Relaxed point defects in Al2Ti5N3 (R-3m)

Each is one defect in a periodic cell, named by the atoms that it adds and removes. Nearby atoms may have rearranged, and its site needn't be the most stable one. Unless it was free, the lattice is the bulk crystal's, which may come from another functional.

One interstitial He atom (Al6HeN9Ti15), relaxed in r2SCAN with the lattice free:
31
Lattice="0 5.1713 -0.0016 -4.4772 -7.7569 0.0024 0 -1.7288 16.1809" pbc="T T T"
Ti -2.997 -5.18 0.043
Ti -1.503 -2.59 0.041
Ti -0.008 -0.008 0.041
N -2.997 -3.455 1.268
N -1.503 -0.871 1.266
N -0.009 1.717 1.266
Ti -2.994 -1.734 2.426
Ti -1.503 0.853 2.408
Ti -0.011 3.438 2.425
Al -2.994 -5.182 4.653
Al -1.503 -2.595 4.651
Al -0.012 -0.011 4.651
Ti -2.996 -1.734 6.89
Ti -1.503 0.855 6.889
Ti -0.009 3.437 6.888
N -1.503 -0.873 8.045
N -2.995 -3.457 8.052
N -0.011 1.714 8.05
Ti -2.982 -5.191 9.226
Ti -1.503 -2.581 9.226
Ti -0.023 -0.02 9.225
Al -4.311 -4.42 11.443
Al -3.171 -1.834 11.442
Al -1.503 1.056 11.443
He -1.503 -0.877 12.761
Ti -4.445 -7.743 13.789
Ti -3.037 -5.158 13.788
Ti -1.503 -2.644 13.787
N -2.995 -3.46 14.976
N -1.503 -0.874 14.967
N -0.01 1.711 14.975
